Relaxed structures from a DFT study of gaseous Ge(SiH3); name: (silyl)germanium

They can include metastable forms and fragments. An ion may have rearranged or come apart. Learned potentials proposed many of the starting structures.

The neutral form of Ge(SiH3) (1 Ge, 3 H and 1 Si atoms, doublet), relaxed in ωB97X-D3(BJ):
5
pbc="F F F"
Ge 0.75 -0.463 2.075
Si -0.015 0.066 -0.157
H -0.405 1.485 -0.373
H 0.917 -0.318 -1.252
H -1.246 -0.77 -0.294

The cation of Ge(SiH3) (1 Ge, 3 H and 1 Si atoms, charge +1, singlet), relaxed in ωB97X-D3(BJ):
5
pbc="F F F"
Ge 0.803 -0.394 1.991
Si -0.098 0.05 -0.245
H -0.37 1.504 -0.256
H 0.979 -0.369 -1.169
H -1.314 -0.79 -0.321

The anion of Ge(SiH3) (1 Ge, 3 H and 1 Si atoms, charge -1, triplet), relaxed in ωB97X-D3(BJ):
5
pbc="F F F"
Ge 1.398 1.59 -0.971
Si -0.046 -0.052 0.032
H 0.464 -1.475 0.056
H -0.409 0.165 1.483
H -1.408 -0.228 -0.599
